Relaxed point defects in ZnBeSi2N4 (P21)

Each is one defect in a periodic cell, named by the atoms that it adds and removes. Nearby atoms may have rearranged, and its site needn't be the most stable one. Unless it was free, the lattice is the bulk crystal's, which may come from another functional.

One interstitial Si atom (Be16N64Si33Zn16, charge +4), loosely relaxed in r2SCAN:
129
Lattice="6.0141 9.6824 -0.0026 -6.0141 9.6824 0.0026 5.974 0 10.2421" pbc="T T T"
Zn -2.226 14.498 0.322
Zn -2.201 4.824 0.43
Si 0.719 4.819 0.38
Zn -2.208 9.642 0.393
Si -5.276 9.673 0.383
Si 0.73 9.65 0.401
Zn 3.801 9.682 0.402
Si 0.72 14.528 0.365
N 0.61 1.717 0.461
N 0.608 6.556 0.478
N -2.082 6.824 0.491
N 3.92 6.802 0.494
N 0.6 11.396 0.469
N -2.092 11.655 0.476
N 3.925 11.668 0.497
N 0.612 16.262 0.457
Be 1.085 17.03 1.857
N 0.776 4.17 2.02
N 0.84 18.71 2.026
Be 0.723 2.333 2.065
Be 0.68 7.226 2.094
Si 3.723 7.275 2.101
N 0.802 9.036 2.059
Si -2.215 11.986 2.136
Be 0.748 11.95 2.076
N 0.725 13.954 2.086
Si -2.171 7.253 2.155
Si 3.806 12.072 2.162
N 3.762 4.102 2.316
N -2.26 8.992 2.335
N 3.73 8.97 2.348
N 3.727 13.82 2.343
N 2.278 11.415 2.739
N 2.313 16.26 2.727
N 2.287 1.725 2.752
Si 2.141 4.741 2.848
N 2.304 6.523 2.839
Si -3.774 9.657 2.926
Si 2.212 9.678 2.915
Si 2.269 14.529 2.943
Be -0.759 4.803 3.017
N -0.782 6.629 3.047
Be -0.73 9.606 3.009
Be 5.273 9.637 3
N 5.225 11.448 3.029
N -0.784 11.471 3.036
Si -0.736 14.404 2.982
N 4.907 6.436 3.215
Be 3.378 6.058 4.142
N 2.202 4.513 4.568
N -0.602 8.995 4.638
N 5.418 8.968 4.617
N 8.114 9.247 4.584
N 2.098 9.346 4.605
N -0.575 13.803 4.611
N 5.473 13.826 4.604
N 2.106 14.101 4.59
Zn 2.224 2.385 4.668
Si -0.762 7.253 4.694
Si -0.723 12.013 4.697
Zn 2.234 12.083 4.668
Si 5.31 12.086 4.668
Zn 2.218 16.941 4.662
Si 5.307 7.275 4.757
Zn 2.004 7.488 4.868
Si 0.73 4.836 5.541
Si 6.74 9.669 5.532
N 3.9 2.011 5.634
N 6.591 6.548 5.582
N 0.535 6.56 5.619
N 3.838 6.766 5.581
Zn -2.246 9.651 5.57
Si 0.687 9.703 5.556
Zn 3.804 9.708 5.563
N 0.589 11.429 5.597
N 6.617 11.407 5.57
N 3.923 11.69 5.608
Si 0.764 14.506 5.566
Zn 3.823 14.491 5.556
N 3.878 16.498 5.615
Zn 3.846 4.595 5.736
N 6.787 4.192 7.17
Be 0.679 7.21 7.245
Be 6.749 7.221 7.221
N 0.775 9.036 7.168
N 6.791 9.032 7.162
Be 6.745 12.042 7.201
Be 0.733 12.05 7.222
N 6.816 13.87 7.159
Si 3.782 2.343 7.34
Si 3.755 7.211 7.314
Si 3.791 12.075 7.288
Si 3.767 16.913 7.29
N 3.711 8.95 7.433
N 9.726 8.973 7.463
N 3.719 13.82 7.461
N 3.715 4.094 7.555
N 2.249 6.531 7.865
N 8.269 6.549 7.866
N 2.274 11.391 7.851
N 8.272 11.382 7.879
Si 8.208 9.64 8.044
Si 2.201 9.651 8.025
Si 2.203 14.489 8.036
Si 2.185 4.792 8.075
N 5.193 6.606 8.143
Be -0.767 9.627 8.137
Be 5.259 9.625 8.117
N 5.212 11.457 8.15
Be 5.24 14.478 8.115
N 5.214 1.76 8.17
Be 5.254 4.783 8.164
N 5.191 16.301 8.167
N 8.079 4.386 9.703
Zn 2.231 7.251 9.741
N 5.401 8.975 9.736
N 2.079 9.238 9.695
N 8.092 9.231 9.718
N 5.396 13.821 9.745
N 8.086 14.076 9.748
Si 5.272 2.395 9.804
N 5.388 4.136 9.751
Si 5.276 7.241 9.791
Zn 8.192 7.242 9.759
Zn 2.19 12.06 9.759
Si 5.275 12.069 9.785
Zn 8.21 12.06 9.792
Si 5.263 16.943 9.792
N 5.389 18.666 9.755

One interstitial Si atom (Be16N64Si33Zn16, charge +3, atomic moments summing to 0.6 μB), loosely relaxed in r2SCAN:
129
Lattice="6.0141 9.6824 -0.0026 -6.0141 9.6824 0.0026 5.974 0 10.2421" pbc="T T T"
Zn -2.23 14.5 0.34
Zn -2.21 4.821 0.427
Si 0.728 4.818 0.412
Zn -2.212 9.621 0.397
Si -5.278 9.674 0.39
Si 0.729 9.657 0.403
Zn 3.802 9.696 0.39
Si 0.707 14.523 0.384
N 0.606 1.722 0.464
N 0.613 6.561 0.484
N -2.085 6.822 0.489
N 3.923 6.814 0.475
N 0.6 11.401 0.472
N -2.093 11.623 0.469
N 3.921 11.678 0.496
N 0.607 16.259 0.453
Be 0.969 16.999 1.931
N 0.823 18.719 2.032
Be 0.739 2.358 2.073
N 0.81 4.196 2.054
Be 0.682 7.233 2.087
Si 3.77 7.32 2.072
N 0.804 9.033 2.055
Si -2.212 11.972 2.129
Be 0.731 11.984 2.086
N 0.687 13.956 2.11
Si -2.189 7.238 2.156
Si 3.795 12.078 2.164
N 3.752 4.065 2.275
N -2.266 8.976 2.339
N 3.736 9.005 2.333
N 3.709 13.823 2.338
N 2.288 1.706 2.74
N 2.268 11.418 2.745
N 2.296 16.254 2.734
Si 2.204 4.747 2.941
N 2.38 6.533 2.853
Si -3.78 9.647 2.922
Si 2.211 9.68 2.915
Si 2.24 14.52 2.944
Be -0.756 4.796 3.024
N -0.785 6.623 3.043
Be -0.735 9.599 3.013
Be 5.284 9.666 2.994
N -0.787 11.447 3.039
N 5.219 11.464 3.032
N 5.114 6.592 3.106
Si -0.833 14.452 3.058
Be 3.626 6.174 4.015
N 2.053 4.351 4.609
N -0.596 8.978 4.637
N 5.432 9.012 4.62
N 2.098 9.301 4.595
N 8.114 9.25 4.588
N -0.544 13.767 4.643
N 5.391 13.824 4.623
N 2.099 14.099 4.597
Zn 2.213 2.347 4.665
Si -0.754 7.238 4.693
Si -0.718 12.002 4.699
Zn 2.223 12.085 4.672
Si 5.285 12.085 4.677
Zn 2.234 16.942 4.661
Si 5.374 7.326 4.751
Zn 2.03 7.405 4.803
Si 6.746 9.689 5.542
N 3.904 1.979 5.628
Zn 3.75 4.641 5.619
Si 0.676 4.795 5.55
N 0.54 6.536 5.609
N 6.617 6.555 5.591
N 3.89 6.814 5.55
Zn -2.236 9.638 5.57
Si 0.7 9.673 5.552
Zn 3.791 9.689 5.559
N 0.594 11.4 5.6
N 6.595 11.412 5.586
N 3.903 11.67 5.615
Si 0.757 14.501 5.576
Zn 3.785 14.496 5.573
N 3.883 16.5 5.622
N 6.791 4.191 7.182
Be 0.696 7.2 7.227
Be 6.758 7.22 7.228
N 0.777 9.025 7.171
N 6.796 9.036 7.166
Be 0.731 12.04 7.222
Be 6.733 12.047 7.21
N 6.78 13.87 7.187
Si 3.781 2.362 7.317
Si 3.771 7.212 7.285
Si 3.782 12.067 7.292
Si 3.772 16.911 7.295
N 3.714 8.951 7.44
N 3.709 4.113 7.5
N 9.727 8.972 7.469
N 3.712 13.812 7.473
N 2.263 6.533 7.846
N 8.274 6.549 7.875
N 2.268 11.385 7.862
N 8.274 11.39 7.876
Si 2.201 9.642 8.031
Si 8.212 9.649 8.046
Si 2.182 4.793 8.06
Be 5.249 4.785 8.149
N 5.2 6.61 8.14
Be -0.767 9.633 8.136
Be 5.256 9.625 8.123
Si 2.201 14.487 8.05
Be 5.245 14.466 8.125
N 5.208 1.771 8.168
N 5.206 11.453 8.153
N 5.198 16.298 8.161
N 8.078 4.388 9.714
Zn 2.22 7.235 9.744
N 5.404 8.97 9.738
N 2.073 9.229 9.699
N 8.092 9.239 9.718
N 8.076 14.085 9.742
Si 5.271 2.405 9.805
N 5.393 4.146 9.757
Si 5.277 7.235 9.792
Zn 8.191 7.247 9.762
Zn 2.191 12.062 9.768
Si 5.269 12.065 9.789
Zn 8.206 12.074 9.788
N 5.386 13.815 9.754
Si 5.273 16.943 9.78
N 5.39 18.67 9.752

N in place of one Zn atom (Be16N65Si32Zn15, charge +1), loosely relaxed in r2SCAN:
128
Lattice="6.0141 9.6824 -0.0026 -6.0141 9.6824 0.0026 5.974 0 10.2421" pbc="T T T"
N -2.44 9.857 0.31
Zn -2.245 4.857 0.449
Si 0.696 4.859 0.419
Zn 3.818 9.661 0.43
N -2.221 11.429 0.409
Zn -2.237 14.541 0.429
Si 0.705 14.495 0.425
N 0.592 1.769 0.478
N 0.577 6.602 0.47
N -2.11 6.872 0.537
N 3.934 6.863 0.493
Si -5.256 9.736 0.501
Si 0.685 9.688 0.452
N 0.545 11.418 0.481
N 3.905 11.666 0.501
N 0.615 16.249 0.468
Be 0.72 2.403 2.104
N 0.775 4.219 2.052
Be 0.728 7.222 2.098
N 0.774 9.049 2.074
N 6.83 9.045 2.079
Be 0.721 12.071 2.097
N 0.776 13.888 2.066
Be 0.748 16.891 2.101
Si 3.797 7.246 2.176
Si -2.223 7.265 2.217
Si -2.258 11.993 2.191
Si 3.779 12.087 2.174
N 3.708 4.069 2.288
N 3.722 8.991 2.348
N 3.715 13.83 2.349
N -2.281 8.952 2.548
N 2.289 6.55 2.74
N 2.261 11.408 2.746
N 2.247 1.702 2.769
N 2.269 16.243 2.766
Si 2.206 4.802 2.91
Si 2.201 9.665 2.93
Si 2.202 14.507 2.933
Be -0.76 4.816 3.026
N 5.207 6.623 3.046
Si -3.792 9.643 2.985
Be 5.246 9.655 3.034
N -0.816 11.454 3.042
N 5.205 11.48 3.043
Be -0.75 14.459 3.006
N -0.794 6.63 3.066
Be -0.766 9.626 3.052
N 2.088 4.412 4.587
N 5.4 8.996 4.638
N 2.089 9.257 4.604
N -0.622 13.832 4.629
N 5.404 13.846 4.637
N 2.077 14.097 4.604
Zn 2.206 2.41 4.681
Zn 2.208 7.248 4.658
Si -0.728 7.261 4.707
Si 5.275 7.253 4.69
N -0.593 8.998 4.691
N 8.086 9.26 4.651
Si -0.746 12.092 4.689
Zn 2.198 12.098 4.659
Si 5.278 12.109 4.682
Zn 2.21 16.936 4.681
Si 0.704 4.842 5.535
Zn 3.774 9.685 5.534
Si 0.688 14.521 5.533
Zn 3.767 14.53 5.546
N 3.89 1.995 5.633
Zn 3.764 4.833 5.557
N 0.588 6.581 5.606
N 6.582 6.577 5.593
N 3.887 6.839 5.63
Zn -2.241 9.667 5.585
Si 0.718 9.685 5.562
Si 6.699 9.684 5.555
N 0.572 11.422 5.591
N 6.58 11.426 5.59
N 3.886 11.689 5.609
N 3.898 16.529 5.641
N 6.773 4.229 7.177
Be 0.735 7.23 7.226
Be 6.729 7.237 7.21
N 0.818 9.081 7.234
N 6.773 9.064 7.194
Be 0.706 12.098 7.195
Be 6.744 12.084 7.195
N 6.783 13.908 7.181
Si 3.765 2.414 7.302
Si 3.769 7.253 7.298
Si 3.775 12.122 7.268
Si 3.776 16.938 7.312
N 3.695 4.161 7.477
N 3.723 9.005 7.46
N 9.731 8.999 7.516
N 3.702 13.854 7.469
N 2.257 6.597 7.915
N 8.267 6.588 7.88
N 8.264 11.417 7.881
N 2.26 11.459 7.856
Si 2.257 9.737 8.012
Si 2.18 14.532 8.039
Si 2.183 4.837 8.062
Be 5.226 4.823 8.145
Be 5.248 9.662 8.108
Si 8.196 9.675 8.061
N 5.186 11.479 8.129
Be 5.231 14.488 8.137
N 5.192 1.81 8.174
N 5.179 6.653 8.181
Be -0.747 9.675 8.156
N 5.202 16.324 8.179
N 8.066 4.447 9.718
N 5.368 9.037 9.711
N 8.047 9.268 9.742
Zn 2.123 12.169 9.742
N 8.059 14.09 9.725
Si 5.241 2.433 9.813
N 5.363 4.172 9.764
Zn 2.218 7.284 9.831
Si 5.225 7.277 9.822
Zn 8.198 7.258 9.797
N 2.309 9.459 9.823
Si 5.244 12.04 9.762
Zn 8.184 12.088 9.797
N 5.341 13.783 9.784
Si 5.296 16.945 9.812
N 5.514 18.689 9.763

N in place of one Zn atom (Be16N65Si32Zn15, charge +3), loosely relaxed in r2SCAN:
128
Lattice="6.0141 9.6824 -0.0026 -6.0141 9.6824 0.0026 5.974 0 10.2421" pbc="T T T"
Zn -2.252 4.801 0.41
Si 0.705 4.848 0.42
N -2.104 6.824 0.441
Zn 3.805 9.666 0.437
Zn -2.243 14.535 0.443
Si 0.688 14.481 0.429
N 0.588 1.763 0.485
N 0.594 6.589 0.467
N 3.927 6.856 0.496
Si -5.327 9.729 0.517
Si 0.708 9.683 0.474
N 0.547 11.405 0.511
N 3.907 11.667 0.505
N 0.595 16.239 0.465
N -2.503 9.799 0.571
N -2.224 11.255 0.565
N -2.458 9.17 1.91
Be 0.685 2.44 2.115
N 0.76 4.236 2.062
Si -2.253 7.25 2.071
Be 0.734 7.231 2.091
N 0.79 9.073 2.1
N 6.723 9.065 2.093
Be 0.75 12.098 2.115
N 0.785 13.902 2.074
Be 0.698 16.885 2.097
Si 3.79 7.245 2.178
Si 3.779 12.101 2.179
N 3.708 4.071 2.309
N 3.72 8.993 2.346
Si -2.258 12.013 2.281
N 3.718 13.853 2.332
N 2.279 6.558 2.742
N 2.275 16.302 2.722
N 2.207 1.76 2.796
N 2.269 11.423 2.763
Si 2.197 4.814 2.922
Si -3.933 9.731 2.922
Si 2.213 14.533 2.925
Be -0.777 4.808 3.006
N 5.206 6.625 3.043
N -0.85 6.748 3.011
Si 2.233 9.681 2.956
Be 5.213 9.665 3.043
N 5.197 11.493 3.048
Be -0.744 14.47 3.022
Be -0.534 9.742 3.076
N -0.798 11.466 3.08
N 8.139 9.254 4.549
N 2.086 4.428 4.597
N -0.592 9.035 4.642
N 5.413 8.999 4.638
N 2.102 9.264 4.625
N -0.611 13.842 4.641
N 5.397 13.859 4.624
N 2.092 14.126 4.594
Zn 2.204 2.444 4.727
Zn 2.213 7.25 4.663
Si -0.742 7.29 4.686
Si 5.282 7.255 4.688
Si -0.728 12.111 4.732
Zn 2.213 12.122 4.68
Si 5.277 12.115 4.69
Zn 2.217 16.927 4.668
Si 0.692 4.856 5.531
Si 6.732 9.677 5.523
Si 0.704 14.53 5.537
N 3.894 1.996 5.641
Zn 3.769 4.839 5.56
N 0.571 6.599 5.579
N 6.597 6.585 5.581
N 3.893 6.847 5.627
Zn -2.232 9.682 5.58
Si 0.734 9.693 5.584
Zn 3.793 9.679 5.564
N 0.591 11.428 5.618
N 6.589 11.415 5.586
N 3.894 11.682 5.63
Zn 3.774 14.538 5.557
N 3.898 16.548 5.627
N 6.786 4.222 7.179
Be 0.73 7.224 7.218
Be 6.749 7.226 7.194
N 6.804 9.056 7.165
Be 0.712 12.092 7.221
Be 6.76 12.08 7.19
N 6.769 13.901 7.172
Si 3.77 2.416 7.31
Si 3.778 7.233 7.296
N 0.831 9.075 7.261
Si 3.776 12.107 7.289
Si 3.779 16.932 7.305
N 3.696 4.159 7.479
N 3.734 8.983 7.511
N 9.737 8.999 7.5
N 3.706 13.839 7.473
N 2.256 6.579 7.893
N 8.275 6.576 7.882
N 2.276 11.432 7.917
N 8.267 11.415 7.884
Si 2.174 4.821 8.047
Si 8.206 9.674 8.041
Si 2.19 14.517 8.046
Be 5.247 4.806 8.129
Be 5.255 9.644 8.12
Be -0.748 9.675 8.149
Si 2.28 9.715 8.068
Be 5.224 14.466 8.135
N 5.196 1.803 8.176
N 5.208 6.641 8.15
N 5.175 11.441 8.159
N 5.2 16.309 8.172
N 8.077 4.412 9.729
N 8.031 9.262 9.729
N 8.035 14.079 9.715
Si 5.242 2.432 9.805
N 5.376 4.166 9.756
Zn 2.185 7.214 9.794
Si 5.267 7.23 9.783
Zn 8.21 7.246 9.789
N 5.401 8.988 9.755
Si 5.26 12 9.778
Zn 2.146 12.138 9.79
Zn 8.186 12.08 9.792
N 5.318 13.738 9.807
Si 5.279 16.93 9.801
N 5.489 18.681 9.751
N 2.324 9.377 9.987

N in place of one Zn atom (Be16N65Si32Zn15, charge -1), loosely relaxed in r2SCAN:
128
Lattice="6.0141 9.6824 -0.0026 -6.0141 9.6824 0.0026 5.974 0 10.2421" pbc="T T T"
Si 0.711 4.841 0.404
Zn -2.224 4.877 0.449
Si -5.285 9.674 0.416
Zn 3.727 9.677 0.43
N 0.693 11.529 0.447
Zn -2.241 14.519 0.416
Si 0.721 14.544 0.416
N 0.597 1.743 0.474
N 0.56 6.598 0.451
N 3.892 6.831 0.497
N -2.126 6.878 0.549
Si 0.564 9.786 0.497
N -1.928 11.419 0.452
N 3.931 11.683 0.508
N 0.585 16.275 0.467
N -1.382 9.939 0.658
N 0.78 4.21 2.044
Be 0.743 2.376 2.072
Be 0.719 7.224 2.089
N 0.78 9.043 2.085
N 6.783 9.049 2.068
Be 0.767 12.102 2.077
N 0.779 13.906 2.057
Be 0.736 16.913 2.089
Si 3.78 7.24 2.172
Si -2.245 7.269 2.233
Si -2.188 11.985 2.168
Si 3.793 12.088 2.175
N 3.718 4.065 2.286
N 3.713 8.982 2.352
N 3.714 13.832 2.351
N 2.289 1.692 2.726
N 2.277 6.539 2.743
N -2.317 8.884 2.658
N 2.28 11.409 2.755
N 2.245 16.229 2.766
Si 2.21 4.79 2.902
Si 2.195 9.658 2.927
Si 2.198 14.507 2.934
Be -0.758 4.819 3.023
N 5.19 6.62 3.049
Si -3.805 9.621 2.953
Be -0.795 9.601 3.024
Be 5.261 9.636 3.009
N 5.21 11.478 3.046
Be -0.751 14.464 3.003
N -0.799 6.608 3.063
N -0.779 11.454 3.057
Zn 2.205 2.382 4.647
N 2.085 4.397 4.579
N 5.374 8.996 4.64
N 2.075 9.255 4.6
N 8.041 9.277 4.648
N -0.62 13.832 4.63
N 5.399 13.843 4.635
N 2.073 14.092 4.606
Zn 2.195 7.249 4.655
Si -0.746 7.264 4.697
Si 5.261 7.255 4.689
N -0.608 8.994 4.688
Si -0.734 12.087 4.691
Zn 2.2 12.09 4.667
Si 5.272 12.107 4.682
Zn 2.195 16.958 4.669
Si 0.703 4.839 5.527
Zn 3.744 9.682 5.547
Si 0.687 14.52 5.54
N 3.89 1.996 5.622
Zn 3.76 4.831 5.551
N 0.572 6.573 5.593
N 6.569 6.576 5.597
N 3.877 6.832 5.628
Zn -2.269 9.66 5.563
Si 0.697 9.675 5.555
Si 6.67 9.687 5.559
N 0.577 11.42 5.598
N 6.575 11.432 5.586
N 3.888 11.688 5.618
Zn 3.761 14.524 5.553
N 3.878 16.525 5.638
N 6.768 4.222 7.182
Be 0.715 7.248 7.212
Be 6.707 7.234 7.221
N 0.756 9.064 7.186
N 6.731 9.072 7.201
Be 0.72 12.073 7.214
Be 6.738 12.093 7.188
N 6.787 13.916 7.173
Si 3.766 2.411 7.293
Si 3.745 7.273 7.295
Si 3.764 12.104 7.287
Si 3.744 16.936 7.312
N 3.679 9.014 7.441
N 3.696 4.162 7.469
N 9.672 8.994 7.501
N 3.696 13.846 7.469
N 2.245 6.596 7.888
N 8.246 6.567 7.896
N 2.259 11.425 7.864
N 8.262 11.427 7.866
Be 5.222 4.825 8.147
Si 2.186 4.858 8.052
Si 2.175 9.674 8.081
Be 5.195 9.693 8.085
Si 8.154 9.683 8.085
N 5.213 11.515 8.13
Si 2.176 14.499 8.063
Be 5.228 14.518 8.129
N 5.184 1.803 8.169
N 5.162 6.675 8.187
Be -0.791 9.649 8.161
N 5.173 16.33 8.173
N 8.075 4.354 9.727
N 5.291 9.11 9.688
N 2.019 9.297 9.706
N 8.081 14.136 9.719
Si 5.27 2.421 9.811
N 5.368 4.168 9.755
Si 5.187 7.306 9.831
Zn 8.167 7.313 9.804
Zn 2.2 7.362 9.827
N 7.976 9.301 9.758
Zn 2.266 11.941 9.825
Si 5.353 12.127 9.759
Zn 8.267 12.137 9.765
N 5.374 13.856 9.752
Si 5.244 16.958 9.815
N 5.338 18.693 9.784

N in place of one Zn atom (Be16N65Si32Zn15, charge -3), loosely relaxed in r2SCAN:
128
Lattice="6.0141 9.6824 -0.0026 -6.0141 9.6824 0.0026 5.974 0 10.2421" pbc="T T T"
Si 0.747 4.814 0.415
Si 0.698 9.662 0.395
Si 0.749 14.537 0.415
N 0.58 1.704 0.481
Zn -2.189 4.831 0.45
N 0.613 6.544 0.481
N -2.078 6.806 0.512
N 3.915 6.787 0.525
Si -5.35 9.647 0.453
Zn 3.776 9.677 0.454
N 0.604 11.417 0.462
N 3.922 11.684 0.516
Zn -2.209 14.383 0.463
N 0.606 16.263 0.486
N -2.011 12.105 0.592
Be 0.771 2.381 2.085
N 0.805 4.208 2.072
Be 0.741 7.234 2.082
N 0.813 9.056 2.058
N 6.802 9.06 2.082
Be 0.729 12.059 2.076
N 0.801 13.898 2.056
Be 0.761 16.92 2.093
Si 3.792 7.231 2.184
Si -2.209 7.296 2.161
Si -2.2 12.144 2.211
Si 3.8 12.082 2.188
N -2.261 8.972 2.411
N 3.735 8.981 2.366
N 3.734 13.823 2.364
N 3.726 4.213 2.484
N 2.288 16.249 2.747
N 2.292 1.752 2.75
N 2.267 6.587 2.782
N 2.286 11.407 2.758
Si -3.741 9.676 2.88
Si 2.212 9.661 2.937
Si 2.217 14.514 2.926
Be -0.748 4.815 3.026
Si 2.204 4.847 2.97
N -0.792 6.628 3.049
Be -0.784 9.644 2.982
Be 5.28 9.637 3.041
N 5.22 6.644 3.058
N -0.796 11.487 3.065
N 5.219 11.472 3.061
Be -0.769 14.515 3.055
N 2.064 4.417 4.636
N -0.596 9.001 4.632
N 2.101 9.273 4.617
N 8.112 9.292 4.551
N 5.405 13.836 4.644
N 2.086 14.096 4.597
Zn 2.218 16.979 4.648
Zn 2.197 2.399 4.671
Si -0.733 7.269 4.682
Zn 2.211 7.27 4.697
Si 5.286 7.259 4.7
N 5.416 8.993 4.651
Si -0.743 12.1 4.689
Zn 2.213 12.085 4.678
Si 5.287 12.091 4.703
N -0.605 13.84 4.659
Si 0.698 9.688 5.544
Si 6.754 9.654 5.544
Si 0.706 14.527 5.541
N 3.887 1.998 5.631
Si 0.687 4.839 5.565
Zn 3.766 4.823 5.568
N 0.568 6.58 5.602
N 6.607 6.574 5.571
N 3.902 6.815 5.627
Zn -2.246 9.661 5.551
Zn 3.804 9.674 5.616
N 0.559 11.427 5.565
N 6.588 11.402 5.609
N 3.903 11.686 5.626
Zn 3.766 14.525 5.554
N 3.895 16.529 5.624
N 6.991 8.954 7.069
N 6.772 4.239 7.174
Be 0.729 7.261 7.224
Be 6.784 7.261 7.19
N 0.74 9.084 7.174
Be 6.686 12.012 7.237
Be 0.713 12.108 7.166
N 6.774 13.881 7.188
Si 3.758 2.39 7.308
Si 3.764 7.239 7.306
Si 3.725 12.115 7.302
Si 3.781 16.937 7.303
N 3.615 8.94 7.444
N 3.698 4.132 7.478
N 9.771 8.995 7.478
N 3.703 13.863 7.455
N 2.16 11.49 7.718
N 2.248 6.534 7.866
N 8.29 6.563 7.886
N 8.258 11.396 7.88
Si 8.218 9.636 8.039
Si 2.185 4.807 8.057
Be 5.24 4.816 8.144
Be -0.754 9.627 8.134
Si 2.185 9.75 8.087
Si 2.191 14.502 8.066
Be 5.254 14.511 8.133
N 5.175 1.789 8.173
N 5.175 6.606 8.172
N 5.08 11.5 8.236
N 5.199 16.325 8.172
Be 4.438 9.736 8.822
N 8.077 4.383 9.712
N 1.891 9.104 9.682
N 8.113 9.264 9.726
N 3.048 10.068 9.674
N 5.466 13.91 9.7
N 8.118 14.094 9.735
Si 5.27 2.404 9.81
N 5.397 4.139 9.765
Zn 2.237 7.21 9.805
Si 5.279 7.262 9.816
Zn 8.207 7.253 9.802
N 5.485 8.908 9.757
Zn 2.285 11.916 9.845
Zn 8.206 12.077 9.795
Si 5.268 12.166 9.835
Si 5.252 16.914 9.828
N 5.336 18.652 9.786

N in place of one Zn atom (Be16N65Si32Zn15, charge +2, atomic moments summing to 0.8 μB), loosely relaxed in r2SCAN:
128
Lattice="6.0141 9.6824 -0.0026 -6.0141 9.6824 0.0026 5.974 0 10.2421" pbc="T T T"
N -2.241 9.828 0.204
Si 0.69 4.867 0.418
Zn 3.787 9.64 0.408
N -2.132 11.325 0.389
Si 0.707 14.496 0.428
Zn -2.233 14.559 0.423
N 0.629 1.758 0.467
Zn -2.249 4.818 0.45
N 0.539 6.632 0.467
N 3.927 6.885 0.481
Si -5.198 9.727 0.499
Si 0.633 9.738 0.499
N 0.567 11.455 0.485
N 3.922 11.645 0.498
N 0.611 16.245 0.478
N -2.151 6.835 0.559
N 0.771 4.225 2.047
Be 0.727 2.4 2.094
Be 0.715 7.222 2.107
N 0.749 9.059 2.088
Be 0.736 12.092 2.109
N 0.78 13.892 2.07
Be 0.743 16.886 2.107
N 0.833 18.716 2.075
Si -2.235 7.227 2.23
Si 3.793 7.249 2.17
Si -2.234 11.978 2.194
Si 3.786 12.079 2.173
N 3.712 4.051 2.267
N 3.712 8.994 2.335
N 3.714 13.823 2.352
N -2.27 8.956 2.488
N 2.285 6.545 2.726
N 2.265 11.41 2.746
N 2.264 1.694 2.752
N 2.262 16.243 2.789
Si 2.209 4.795 2.901
Si 2.199 9.67 2.931
Si 2.204 14.501 2.946
Be -0.76 4.809 3.029
N 5.202 6.622 3.04
Si -3.802 9.645 2.983
Be 5.241 9.659 3.024
N -0.804 11.449 3.05
N 5.215 11.477 3.036
Be -0.744 14.457 3.006
N -0.802 6.633 3.077
Be -0.749 9.629 3.065
N 2.093 4.409 4.578
Zn 2.206 7.242 4.648
N 5.406 8.994 4.621
N 2.082 9.252 4.598
N 8.104 9.255 4.645
N -0.62 13.831 4.629
N 5.406 13.847 4.635
N 2.078 14.097 4.615
Zn 2.215 2.411 4.679
Si -0.729 7.257 4.723
Si 5.273 7.251 4.684
N -0.606 8.997 4.694
Si -0.739 12.093 4.699
Zn 2.2 12.099 4.663
Si 5.283 12.111 4.676
Zn 2.205 16.929 4.706
Si 0.71 4.841 5.53
Zn 3.775 9.688 5.503
Si 6.7 9.685 5.541
Si 0.686 14.522 5.54
Zn 3.771 14.531 5.549
N 3.893 1.993 5.636
Zn 3.765 4.832 5.555
N 0.592 6.58 5.605
N 6.574 6.58 5.603
N 3.885 6.838 5.625
Zn -2.239 9.67 5.618
Si 0.718 9.685 5.562
N 0.577 11.421 5.599
N 6.589 11.425 5.579
N 3.892 11.689 5.604
N 3.896 16.533 5.656
N 6.767 4.231 7.187
Be 0.735 7.229 7.224
Be 6.72 7.243 7.219
N 0.826 9.08 7.236
N 6.736 9.077 7.198
Be 0.705 12.093 7.204
Be 6.755 12.092 7.18
N 6.788 13.909 7.175
Si 3.769 2.414 7.305
Si 3.763 7.265 7.285
Si 3.775 12.129 7.26
Si 3.769 16.937 7.329
N 3.735 9.017 7.424
N 3.701 4.164 7.479
N 3.7 13.857 7.472
N 9.707 8.998 7.553
N 2.26 6.599 7.907
N 8.255 6.59 7.888
N 8.264 11.419 7.885
N 2.272 11.453 7.87
Si 2.277 9.728 8.003
Be 5.208 9.712 8.044
Si 2.177 14.533 8.042
Si 2.186 4.837 8.057
Be 5.231 4.809 8.149
Si 8.161 9.681 8.066
N 5.199 11.491 8.115
Be 5.232 14.499 8.129
N 5.199 1.806 8.172
N 5.168 6.703 8.205
Be -0.737 9.678 8.164
N 5.205 16.327 8.179
N 8.068 4.447 9.726
N 7.915 9.252 9.733
Si 5.284 12.064 9.74
N 8.057 14.09 9.721
Si 5.261 2.418 9.811
N 5.366 4.165 9.766
Zn 2.199 7.248 9.819
Zn 8.176 7.257 9.798
N 2.43 9.395 9.827
Zn 8.211 12.091 9.797
Zn 2.167 12.161 9.756
N 5.341 13.792 9.779
Si 5.305 16.95 9.81
N 5.555 18.692 9.763
Si 5.151 7.265 9.852
N 5.038 9.193 9.87
